Relaxed surfaces of InYTe2 (R-3m)

Miller indices refer to the conventional cell with roughly a = 4.4 Å, c = 23.6 Å. A slab's termination, or an adsorbate's site, needn't be the most stable one. Unless it was free, the lattice is the bulk crystal's, which may come from another functional.

A (0001) slab (4 In, 8 Te and 4 Y atoms), relaxed in r2SCAN+rVV10:
16
Lattice="4.3772 0 0 0 7.5815 0 0 0 31.3332" pbc="T T F"
In 0 0.086 8.012
Te 0 2.546 9.893
Te 2.189 6.315 9.867
Y 2.189 1.28 11.629
Y 0 5.04 11.672
Te 2.189 3.803 13.44
Te 0 7.573 13.425
In 2.189 6.335 15.628
In 0 2.51 15.705
Te 2.189 1.272 17.908
Te 0 5.042 17.893
Y 2.189 3.805 19.661
Y 0 7.566 19.704
Te 2.189 6.299 21.441
Te 0 2.53 21.466
In 2.189 1.178 23.321

A (0001) slab (2 In, 4 Te and 2 Y atoms), relaxed in r2SCAN+rVV10 with the first 3 atoms held:
8
Lattice="4.3772 0 0 -2.1886 3.7907 0 0 0 29.1012" pbc="T T F"
In 0 0 13.435
Te 0 2.527 15.667
Y 2.189 1.264 17.443
Te 0 0 8.016
Y 0 2.527 9.585
Te 2.189 1.264 11.566
Te 0 0 19.341
In 0 2.527 21.287
